Relaxed structures: amorphous Zr82Sc18 oxide

A learned potential made each cell by melting and quenching, and DFT then relaxed it at 0 K.

A cell of the glass, with its volume free (O65Sc6Zr28), relaxed in r2SCAN+rVV10:
99
Lattice="10.6749 0 0 0 10.6749 0 0 0 10.6749" pbc="T T T"
O 2.226 9.341 0.047
O 1.067 3.881 0.064
O 8.916 2.971 0.245
O 5.709 0.643 0.296
O 3.229 1.178 0.348
O 4.721 8.752 0.326
Zr 7.638 1.264 0.411
Zr 7.639 4.524 0.423
O 0.599 1.471 1.007
O 3.8 3.647 1.04
O 3.722 6.142 1.082
O 1.087 7.244 1.084
Zr 0.289 10.071 1.122
O 8.896 0.074 1.404
O 9.854 5.303 1.357
O 6.659 2.719 1.507
Zr 3.082 8.052 1.474
Zr 4.683 1.928 1.644
O 7.023 7.874 1.722
Zr 10.561 3.202 1.799
O 6.913 5.174 2.121
O 9.92 8.657 2.231
O 1.677 9.93 2.576
O 6.504 0.179 2.728
O 1.55 4.147 2.723
Zr 3.496 4.869 2.799
Zr 8.041 9.362 2.773
Zr 0.176 6.954 2.965
O 8.866 2.797 3.075
O 3.836 0.934 3.225
O 2.296 6.719 3.166
O 4.034 8.723 3.173
O 4.9 3.359 3.326
Zr 6.57 6.672 3.456
Zr 6.905 3.387 3.579
O 0.512 2.13 3.725
O 4.694 6.27 3.783
Zr 5.148 10.2 4.009
Zr 1.916 0.53 4.118
O 8.784 7.364 4.153
O 10.568 5.414 4.31
O 6.534 8.612 4.276
O 8.669 10.21 4.486
O 0.891 8.122 4.56
O 7.209 5.082 4.655
Zr 9.284 1.517 4.801
Zr 1.026 3.838 4.804
Zr 3.063 7.669 4.839
O 2.912 4.629 4.978
O 0.237 0.137 5.13
O 7.211 2.057 5.082
O 3.149 9.924 5.305
Sc 8.917 5.787 5.457
Zr 10.046 8.981 5.581
O 9.762 3.45 5.738
O 2.48 1.887 5.809
O 4.78 7.658 6.049
O 5.721 10.498 6.033
Zr 6.551 8.581 6.521
O 4.875 2.383 6.625
O 10.079 6.983 6.623
O 8.867 1.251 6.848
Zr 3.39 3.719 6.812
O 2.34 7.241 6.752
Zr 3.69 0.521 6.919
O 1.239 4.171 6.926
O 7.476 6.58 6.998
O 8.451 9.094 7.065
Zr 6.74 1.64 7.218
O 0.225 9.641 7.313
O 4.596 5.152 7.529
Sc 0.982 6.084 7.553
O 7.602 3.517 7.695
Zr 9.702 3.254 7.771
Sc 4.107 7.276 7.926
Sc 6.512 5.184 8.2
O 3.422 9.168 8.233
O 5.162 0.678 8.37
Sc 8.928 7.342 8.389
O 5.894 8.555 8.373
Sc 9.289 10.556 8.401
O 2.435 0.597 8.57
O 0.026 1.901 8.73
O 10.029 5.072 8.716
Zr 1.434 9.129 8.77
O 3.083 3.302 8.889
O 7.74 1.045 9.087
O 0.229 7.439 9.1
O 2.357 5.994 9.255
O 5.2 6.474 9.53
O 8.225 8.805 9.675
O 7.754 6.169 9.786
O 0.003 10.175 9.816
Zr 1.707 2.082 9.891
O 6.023 4.085 9.932
Zr 4.164 10.428 9.901
Zr 3.984 4.856 10.056
Zr 6.541 7.909 10.322
Zr 0.486 5.797 10.466

A cell of the glass, with its volume free (O65Sc6Zr28), relaxed in r2SCAN+rVV10:
99
Lattice="10.8182 0 0 0 10.8182 0 0 0 10.8182" pbc="T T T"
Zr 2.341 6.431 0.148
Sc 5.29 8.155 0.218
Zr 0.611 2.33 0.378
O 7.791 3.202 0.449
O 7.021 0.759 0.524
O 4.751 2.071 0.53
O 7.185 8.797 0.541
O 4.427 9.796 0.926
O 0.563 6.449 1.221
O 1.245 10.793 1.239
Zr 7.384 5.082 1.267
O 3.731 7.27 1.466
Zr 3.86 3.576 1.61
O 1.752 3.371 1.681
O 8.897 6.844 1.769
O 6.255 6.962 1.791
O 9.014 10.386 1.771
Zr 8.258 1.857 1.894
O 10.284 1.932 1.944
Zr 5.11 0.66 1.991
O 5.546 4.605 1.968
Zr 2.73 9.068 2.039
Zr 7.47 8.504 2.6
O 8.444 4.024 2.65
Zr 10.724 0.033 2.942
O 0.829 8.842 2.899
O 6.594 1.832 3.019
O 3.904 2.096 2.968
O 3.254 4.995 3.074
Zr 10.472 7.165 3.055
O 6.264 10.066 3.108
Zr 4.887 6.21 3.23
O 3.616 10.478 3.232
Zr 1.367 3.832 3.671
O 1.193 1.559 3.819
O 9.121 8.727 3.808
O 8.99 0.969 3.926
O 1.071 5.972 3.916
O 3.421 7.885 3.931
O 6.624 5.412 4.285
O 6.148 7.839 4.255
Zr 8.425 4.359 4.629
O 9.404 6.252 4.629
Zr 3.091 1.313 4.742
O 10.376 3.57 4.679
Zr 4.932 9.525 4.783
Zr 7.145 1.201 4.918
O 2.56 3.348 5.099
O 0.156 10.504 5.062
O 5.088 0.854 5.159
Zr 2.487 6.526 5.304
O 4.372 5.964 5.457
Sc 10.734 1.784 5.581
O 7.472 2.949 5.635
Sc 9.136 9.666 5.599
O 3.131 10.13 5.643
O 7.018 10.111 5.778
Zr 6.354 6.53 5.977
O 9.047 0.794 6.439
O 10.576 8.452 6.423
O 1.852 1.232 6.557
O 8.039 5.329 6.564
O 0.803 5.702 6.598
Zr 9.772 6.651 6.585
O 5.171 8.393 6.649
Zr 1.364 9.854 6.654
O 2.382 7.903 6.77
O 7.966 7.907 6.876
O 10.576 2.81 7.47
Sc 6.809 9.341 7.642
O 5.835 5.587 7.786
Sc 2.876 1.806 8.241
O 2.534 3.844 8.182
Zr 3.795 8.389 8.207
O 0.113 10.587 8.162
Zr 9.354 1.374 8.321
Zr 0.629 4.49 8.275
O 9.612 5.732 8.459
O 2.618 10.013 8.501
O 4.738 2.542 8.609
O 7.87 2.821 8.622
Zr 7.647 4.817 8.601
O 7.877 10.682 8.758
Zr 4.374 4.593 8.909
O 5.49 8.986 9.159
O 3.878 6.798 9.439
O 1.002 6.308 9.459
O 1.843 1.374 9.862
O 6.045 4.393 10.024
Zr 1.041 10.189 10.021
Sc 6.335 2.289 10.06
O 10.775 3.842 10.134
O 10.04 8.714 10.248
O 9.983 0.843 10.283
O 8.084 5.937 10.318
Zr 10.014 6.713 10.478
O 3.31 4.641 10.696
Zr 8.464 10.126 10.663
O 2.07 8.568 10.808

A cell of the glass, with its volume free (O65Sc6Zr28), relaxed in r2SCAN+rVV10:
99
Lattice="10.6154 0 0 0 10.6154 0 0 0 10.6154" pbc="T T T"
O 9.995 5.961 0.104
O 2.187 0.141 0.171
O 7.385 0.026 0.435
O 0.003 8.211 0.417
O 8.845 2.301 0.506
O 7.856 7.579 0.55
O 2.69 8.122 0.674
O 4.895 10.243 0.699
O 10.207 0.197 1.005
O 5.299 7.518 0.992
O 1.999 5.577 1.053
Zr 6.41 5.581 1.099
Zr 1.187 9.524 1.37
Zr 3.497 1.111 1.484
Zr 6.713 9.09 1.584
O 0.019 3.827 1.706
Sc 6.972 1.841 1.77
O 3.134 3.375 1.966
O 6.228 3.754 2.045
Sc 9.439 7.121 1.961
Zr 10.255 1.874 2.246
O 8.197 5.485 2.198
O 1.628 1.115 2.516
Sc 3.73 7.643 2.493
O 3.043 9.735 2.715
O 4.973 1.555 2.888
Zr 1.677 4.676 3
O 7.063 10.592 2.986
O 8.458 2.585 3.051
O 5.224 5.882 3.09
O 8.009 8.148 3.052
O 0.57 8.744 3.185
O 10.512 5.975 3.377
O 5.333 8.631 3.399
Zr 4.817 3.69 3.519
O 2.377 6.559 3.56
Zr 9.045 4.42 3.731
O 10.182 0.673 3.986
O 0.276 3.298 4.048
Zr 1.55 10.378 4.203
Zr 6.47 7.1 4.384
Zr 5.188 10.498 4.36
O 3.034 3.958 4.504
Sc 8.407 9.996 4.617
O 7.683 5.523 4.868
Zr 0.855 7.281 4.926
O 3.413 0.709 5.054
O 5.474 3.01 5.271
O 6.735 0.585 5.362
O 2.202 8.832 5.443
O 7.306 8.554 5.55
O 10.096 8.752 5.616
Zr 10.468 2.116 5.701
O 8.749 3.284 5.77
O 10.176 5.767 5.94
O 5.299 6.77 6.032
O 1.068 0.496 6.068
O 9.033 0.643 6.32
Sc 3.651 2.876 6.307
O 2.081 6.272 6.339
O 4.89 9.503 6.278
Zr 7.195 2.004 6.666
O 1.223 3.293 6.669
Zr 8.33 5.246 6.821
Zr 3.081 10.163 6.902
Sc 6.291 8.262 7.299
Zr 10.358 9.88 7.282
Zr 0.805 5.071 7.438
Zr 3.848 6.252 7.436
O 2.891 1.517 7.548
O 7.007 3.96 7.54
O 4.199 4.296 7.714
O 7.894 6.933 7.819
O 5.417 1.955 7.858
O 9.634 4.512 8.341
O 1.474 9.894 8.261
O 7.623 1.133 8.517
O 0.15 7.082 8.457
O 10.399 1.165 8.562
O 5.257 7.001 8.661
O 2.874 7.685 8.707
O 3.988 10.198 8.815
O 9.17 9.353 8.898
O 2.168 5.29 8.995
Zr 5.795 3.693 9.135
O 6.296 9.207 9.106
Zr 1.784 1.262 9.157
Zr 5.745 0.552 9.422
Zr 8.988 7.411 9.443
Zr 8.996 0.56 9.918
Zr 4.376 8.461 9.869
O 0.991 3.094 9.97
Zr 1.443 6.942 10.089
O 3.513 2.157 10.225
O 7.446 4.697 10.166
Zr 9.654 4.029 10.388
O 6.07 2.237 10.543
O 4.749 4.848 10.5
Zr 2.825 4.054 10.593

A cell of the glass, with its volume free (O65Sc6Zr28), relaxed in r2SCAN+rVV10:
99
Lattice="10.6128 0 0 0 10.6128 0 0 0 10.6128" pbc="T T T"
Zr 5.399 4.362 0.034
O 1.36 2.744 0.192
O 2.383 6.392 0.197
Sc 4.884 0.508 0.278
O 0.649 8.898 0.328
Sc 0.419 6.688 0.395
O 9.524 2.222 0.527
Zr 0.449 0.515 0.552
O 9.906 4.932 0.66
O 2.449 0.401 0.911
O 6.981 8.058 0.878
O 4.713 9.205 0.944
O 6.853 0.747 1.109
Zr 8.027 6.109 1.171
O 5.12 6.33 1.24
O 7.007 4.007 1.32
Sc 8.034 9.7 1.375
Zr 2.784 2.494 1.632
O 9.369 7.554 1.624
O 3.996 4.133 1.661
Zr 3.218 6.008 2.008
Zr 10.199 3.379 2.123
O 9.899 10.28 2.182
O 4.251 1.169 2.33
O 0.858 1.724 2.412
O 1.138 6.877 2.409
Zr 3.339 9.811 2.414
O 1.388 4.231 2.671
Sc 5.89 8.025 2.836
O 3.773 7.8 2.898
O 7.245 6.548 3.015
Zr 10.442 8.423 2.998
Zr 7.261 3.33 3.203
O 8.944 4.644 3.153
O 1.559 9.513 3.314
O 7.344 9.457 3.289
O 8.887 2.008 3.372
O 6.386 1.687 3.97
Zr 0.661 0.61 4.092
O 3.067 5.743 4.095
O 4.491 9.815 4.069
Zr 1.052 5.721 4.157
O 2.558 1.234 4.395
Zr 7.904 0.413 4.53
O 9.808 6.995 4.464
O 6.405 4.498 4.568
O 9.776 9.781 4.705
Zr 4.646 1.063 4.83
Zr 7.815 6.053 4.913
O 3.917 3.201 4.964
O 5.654 7.337 4.963
Sc 3.538 7.569 5.026
O 1.5 7.519 5.25
O 0.362 1.952 5.531
O 1.323 4.492 5.728
O 6.373 10.471 5.83
O 8.919 4.46 5.89
Zr 2.283 2.636 6.095
O 8.485 1.547 6.191
Zr 4.846 4.577 6.158
Zr 10.516 8.4 6.198
O 7.837 7.601 6.29
O 1.156 10.238 6.399
Zr 6.047 8.645 6.53
O 4.001 8.904 6.594
O 3.612 1.058 6.74
O 5.871 2.644 6.678
O 3.665 6.181 6.738
O 6.701 5.244 7.044
Zr 7.741 3.252 7.231
Zr 10.559 4.859 7.16
O 9.897 6.742 7.239
Zr 10.247 1.022 7.261
O 9.405 9.674 7.467
O 3.573 3.593 7.562
O 0.689 2.885 7.801
Zr 2.696 9.792 7.886
O 1.225 8.216 8.097
Zr 7.964 6.487 8.246
Zr 4.718 1.964 8.339
O 8.963 4.574 8.496
O 6.454 8 8.469
O 8.985 2.071 8.572
Zr 2.775 6.418 8.623
O 0.989 5.342 8.9
O 0.678 0.274 9.053
O 3.684 0.348 9.149
O 3.637 8.201 9.122
O 6.174 0.627 9.172
O 6.544 3.186 9.19
Zr 10.146 8.99 9.245
O 4.501 5.693 9.385
Sc 10.517 3.482 9.68
O 9.266 7.224 9.74
O 6.947 5.887 10.03
Zr 7.7 1.576 10.098
Zr 5.335 7.598 10.186
O 8.945 10.37 10.255
O 4.347 2.521 10.413
